Relaxed crystal structures

K2NaZn3P3 (P-6m2), relaxed in r2SCAN:
{"group": "P-6m2", "cell": {"a": 4.029, "c": 14.711}, "sites": [["Na", "1a", 0, 0, 0], ["K", "2g", 0, 0, 0.3257], ["Zn", "1d", "1/3", "2/3", 0.5], ["P", "1f", "2/3", "1/3", 0.5], ["Zn", "2h", "1/3", "2/3", 0.1489], ["P", "2i", "2/3", "1/3", 0.1524]]}
